Relaxed structures from a DFT study of BF3 adsorbed on Ru(0001), with a full layer of H in fcc hollows

They can include metastable forms and reference structures, such as a clean host or a free molecule. Learned potentials proposed many of the starting structures, and made any amorphous part.

A slab (BF3H16Ru64), relaxed in r2SCAN+rVV10 with the first 32 atoms held:
84
Lattice="10.788 0 0 -5.394 9.3427 0 0 0 24" pbc="T T F"
Ru 0 1.557 5
Ru 2.697 1.557 5
Ru 5.394 1.557 5
Ru 8.091 1.557 5
Ru -1.349 3.893 5
Ru 1.349 3.893 5
Ru 4.045 3.893 5
Ru 6.743 3.893 5
Ru -2.697 6.229 5
Ru 0 6.229 5
Ru 2.697 6.229 5
Ru 5.394 6.229 5
Ru -4.045 8.564 5
Ru -1.349 8.564 5
Ru 1.349 8.564 5
Ru 4.045 8.564 5
Ru 1.349 0.779 7.126
Ru 4.045 0.779 7.126
Ru 6.743 0.779 7.126
Ru 9.44 0.779 7.126
Ru 0 3.114 7.126
Ru 2.697 3.114 7.126
Ru 5.394 3.114 7.126
Ru 8.091 3.114 7.126
Ru -1.349 5.45 7.126
Ru 1.349 5.45 7.126
Ru 4.045 5.45 7.126
Ru 6.743 5.45 7.126
Ru -2.697 7.786 7.126
Ru 0 7.786 7.126
Ru 2.697 7.786 7.126
Ru 5.394 7.786 7.126
Ru 0.005 1.555 9.232
Ru 2.702 1.555 9.232
Ru 5.4 1.555 9.232
Ru 8.096 1.554 9.232
Ru -1.343 3.89 9.233
Ru 1.354 3.89 9.232
Ru 4.051 3.89 9.232
Ru 6.747 3.89 9.232
Ru -2.692 6.226 9.232
Ru 0.005 6.226 9.232
Ru 2.702 6.226 9.233
Ru 5.399 6.225 9.232
Ru -4.04 8.561 9.232
Ru -1.343 8.561 9.232
Ru 1.353 8.561 9.232
Ru 4.05 8.561 9.232
Ru 1.359 0.776 11.335
Ru 4.053 0.774 11.337
Ru 6.75 0.774 11.338
Ru 9.444 0.776 11.335
Ru 0.008 3.11 11.338
Ru 2.705 3.11 11.337
Ru 5.402 3.11 11.338
Ru 8.098 3.11 11.337
Ru -1.341 5.446 11.337
Ru 1.356 5.446 11.337
Ru 4.053 5.446 11.337
Ru 6.75 5.446 11.337
Ru -2.689 7.781 11.338
Ru 0.008 7.781 11.337
Ru 2.704 7.781 11.338
Ru 5.402 7.778 11.335
H -1.34 2.335 12.371
H 1.359 2.331 12.374
H 4.056 2.33 12.374
H 6.753 2.33 12.374
H -2.687 4.665 12.373
H 0.01 4.665 12.374
H 2.707 4.665 12.373
H 5.404 4.666 12.373
H -4.034 7 12.374
H -1.339 7.002 12.374
H 1.359 7.002 12.374
H 4.053 7 12.371
H -5.384 9.335 12.356
H -2.681 9.336 12.37
H 0.01 9.338 12.373
H 2.707 9.336 12.374
F 1.342 0.34 14.933
F 9.915 0.856 14.942
F 5.182 8.022 14.945
B -5.309 9.301 14.923

A slab (BF3H16Ru64), relaxed in r2SCAN+rVV10 with the first 32 atoms held:
84
Lattice="10.788 0 0 -5.394 9.3427 0 0 0 24" pbc="T T F"
Ru 0 1.557 5
Ru 2.697 1.557 5
Ru 5.394 1.557 5
Ru 8.091 1.557 5
Ru -1.349 3.893 5
Ru 1.349 3.893 5
Ru 4.045 3.893 5
Ru 6.743 3.893 5
Ru -2.697 6.229 5
Ru 0 6.229 5
Ru 2.697 6.229 5
Ru 5.394 6.229 5
Ru -4.045 8.564 5
Ru -1.349 8.564 5
Ru 1.349 8.564 5
Ru 4.045 8.564 5
Ru 1.349 0.779 7.126
Ru 4.045 0.779 7.126
Ru 6.743 0.779 7.126
Ru 9.44 0.779 7.126
Ru 0 3.114 7.126
Ru 2.697 3.114 7.126
Ru 5.394 3.114 7.126
Ru 8.091 3.114 7.126
Ru -1.349 5.45 7.126
Ru 1.349 5.45 7.126
Ru 4.045 5.45 7.126
Ru 6.743 5.45 7.126
Ru -2.697 7.786 7.126
Ru 0 7.786 7.126
Ru 2.697 7.786 7.126
Ru 5.394 7.786 7.126
Ru 0.005 1.554 9.232
Ru 2.702 1.554 9.233
Ru 5.399 1.554 9.233
Ru 8.096 1.554 9.233
Ru -1.344 3.89 9.232
Ru 1.354 3.89 9.232
Ru 4.051 3.89 9.232
Ru 6.748 3.89 9.233
Ru -2.692 6.226 9.232
Ru 0.005 6.226 9.232
Ru 2.702 6.226 9.232
Ru 5.399 6.226 9.232
Ru -4.04 8.561 9.232
Ru -1.343 8.562 9.233
Ru 1.353 8.562 9.233
Ru 4.051 8.562 9.232
Ru 1.356 0.774 11.337
Ru 4.053 0.774 11.338
Ru 6.75 0.775 11.337
Ru 9.447 0.774 11.338
Ru 0.007 3.107 11.335
Ru 2.705 3.11 11.338
Ru 5.401 3.11 11.337
Ru 8.098 3.11 11.337
Ru -1.344 5.448 11.335
Ru 1.359 5.447 11.335
Ru 4.053 5.446 11.337
Ru 6.75 5.446 11.337
Ru -2.689 7.781 11.338
Ru 0.008 7.782 11.338
Ru 2.704 7.781 11.337
Ru 5.402 7.781 11.337
H -1.338 2.33 12.375
H 1.361 2.327 12.37
H 4.055 2.33 12.374
H 6.753 2.33 12.374
H -2.691 4.666 12.369
H 0.01 4.665 12.358
H 2.707 4.666 12.375
H 5.404 4.666 12.373
H -4.035 7.001 12.373
H -1.338 7 12.375
H 1.361 7.005 12.37
H 4.056 7.001 12.373
H -5.384 9.337 12.373
H -2.687 9.337 12.373
H 0.01 9.336 12.374
H 2.708 9.336 12.373
F 0.511 3.419 14.945
B -0.008 4.625 14.928
F -1.312 4.78 14.942
F 0.778 5.678 14.948

A slab (BF3H16Ru64), relaxed in rev-vdW-DF2 with the first 32 atoms held:
84
Lattice="10.8452 0 0 -5.4226 9.3922 0 0 0 24.1272" pbc="T T F"
Ru 0 1.565 5.027
Ru 2.711 1.565 5.027
Ru 5.423 1.565 5.027
Ru 8.134 1.565 5.027
Ru -1.356 3.914 5.027
Ru 1.356 3.914 5.027
Ru 4.066 3.914 5.027
Ru 6.779 3.914 5.027
Ru -2.711 6.262 5.027
Ru 0 6.262 5.027
Ru 2.711 6.262 5.027
Ru 5.423 6.262 5.027
Ru -4.066 8.609 5.027
Ru -1.356 8.609 5.027
Ru 1.356 8.609 5.027
Ru 4.066 8.609 5.027
Ru 1.356 0.783 7.164
Ru 4.066 0.783 7.164
Ru 6.779 0.783 7.164
Ru 9.49 0.783 7.164
Ru 0 3.131 7.164
Ru 2.711 3.131 7.164
Ru 5.423 3.131 7.164
Ru 8.134 3.131 7.164
Ru -1.356 5.479 7.164
Ru 1.356 5.479 7.164
Ru 4.066 5.479 7.164
Ru 6.779 5.479 7.164
Ru -2.711 7.827 7.164
Ru 0 7.827 7.164
Ru 2.711 7.827 7.164
Ru 5.423 7.827 7.164
Ru 0.005 1.562 9.281
Ru 2.716 1.563 9.281
Ru 5.428 1.563 9.281
Ru 8.139 1.563 9.281
Ru -1.351 3.91 9.28
Ru 1.361 3.91 9.28
Ru 4.072 3.911 9.281
Ru 6.783 3.911 9.281
Ru -2.706 6.259 9.28
Ru 0.005 6.259 9.28
Ru 2.717 6.259 9.28
Ru 5.428 6.259 9.28
Ru -4.062 8.607 9.281
Ru -1.351 8.607 9.28
Ru 1.361 8.607 9.28
Ru 4.072 8.607 9.281
Ru 1.363 0.779 11.396
Ru 4.074 0.779 11.396
Ru 6.785 0.779 11.396
Ru 9.496 0.779 11.396
Ru 0.007 3.125 11.395
Ru 2.718 3.127 11.396
Ru 5.429 3.127 11.396
Ru 8.141 3.127 11.396
Ru -1.349 5.475 11.395
Ru 1.363 5.475 11.395
Ru 4.074 5.475 11.396
Ru 6.785 5.475 11.396
Ru -2.706 7.824 11.395
Ru 0.007 7.824 11.395
Ru 2.72 7.824 11.395
Ru 5.429 7.823 11.396
H -1.346 2.343 12.441
H 1.365 2.343 12.441
H 4.076 2.343 12.441
H 6.788 2.343 12.441
H -2.702 4.691 12.441
H 0.009 4.688 12.436
H 2.721 4.691 12.441
H 5.432 4.691 12.441
H -4.057 7.039 12.441
H -1.349 7.041 12.435
H 1.368 7.041 12.435
H 4.076 7.039 12.441
H -5.413 9.387 12.44
H -2.702 9.387 12.441
H 0.009 9.387 12.441
H 2.72 9.387 12.441
F -1.134 5.629 15.166
F 1.157 5.627 15.163
B 0.012 6.29 15.155
F 0.013 7.612 15.166

A slab (BF3H16Ru64), relaxed in vdW-DF2 with the first 32 atoms held:
84
Lattice="11.1785 0 0 -5.5893 9.6809 0 0 0 24.8688" pbc="T T F"
Ru 0 1.613 5.181
Ru 2.795 1.613 5.181
Ru 5.589 1.613 5.181
Ru 8.384 1.613 5.181
Ru -1.398 4.034 5.181
Ru 1.398 4.034 5.181
Ru 4.191 4.034 5.181
Ru 6.987 4.034 5.181
Ru -2.795 6.455 5.181
Ru 0 6.455 5.181
Ru 2.795 6.455 5.181
Ru 5.589 6.455 5.181
Ru -4.191 8.874 5.181
Ru -1.398 8.874 5.181
Ru 1.398 8.874 5.181
Ru 4.191 8.874 5.181
Ru 1.398 0.807 7.384
Ru 4.191 0.807 7.384
Ru 6.987 0.807 7.384
Ru 9.782 0.807 7.384
Ru 0 3.227 7.384
Ru 2.795 3.227 7.384
Ru 5.589 3.227 7.384
Ru 8.384 3.227 7.384
Ru -1.398 5.647 7.384
Ru 1.398 5.647 7.384
Ru 4.191 5.647 7.384
Ru 6.987 5.647 7.384
Ru -2.795 8.068 7.384
Ru 0 8.068 7.384
Ru 2.795 8.068 7.384
Ru 5.589 8.068 7.384
Ru 0.006 1.61 9.566
Ru 2.8 1.611 9.566
Ru 5.595 1.61 9.566
Ru 8.389 1.61 9.566
Ru -1.392 4.03 9.565
Ru 1.403 4.03 9.565
Ru 4.197 4.031 9.566
Ru 6.992 4.031 9.566
Ru -2.789 6.451 9.566
Ru 0.006 6.451 9.565
Ru 2.801 6.451 9.566
Ru 5.595 6.451 9.566
Ru -4.186 8.871 9.566
Ru -1.392 8.871 9.565
Ru 1.403 8.871 9.565
Ru 4.198 8.871 9.566
Ru 1.404 0.803 11.747
Ru 4.199 0.803 11.747
Ru 6.993 0.803 11.747
Ru 9.787 0.803 11.747
Ru 0.006 3.222 11.746
Ru 2.801 3.224 11.747
Ru 5.596 3.224 11.747
Ru 8.39 3.224 11.747
Ru -1.392 5.643 11.745
Ru 1.405 5.643 11.745
Ru 4.198 5.644 11.747
Ru 6.993 5.644 11.747
Ru -2.79 8.065 11.746
Ru 0.007 8.065 11.745
Ru 2.803 8.065 11.746
Ru 5.596 8.064 11.747
H -1.391 2.417 12.769
H 1.403 2.417 12.769
H 4.198 2.417 12.768
H 6.993 2.417 12.768
H -2.789 4.837 12.769
H 0.006 4.837 12.764
H 2.801 4.837 12.769
H 5.596 4.838 12.768
H -4.185 7.257 12.769
H -1.391 7.257 12.764
H 1.404 7.258 12.764
H 4.198 7.257 12.769
H -5.583 9.677 12.768
H -2.788 9.677 12.769
H 0.006 9.678 12.769
H 2.801 9.677 12.769
F -1.157 5.793 15.564
F 1.146 5.83 15.56
B -0.017 6.476 15.555
F -0.038 7.806 15.56
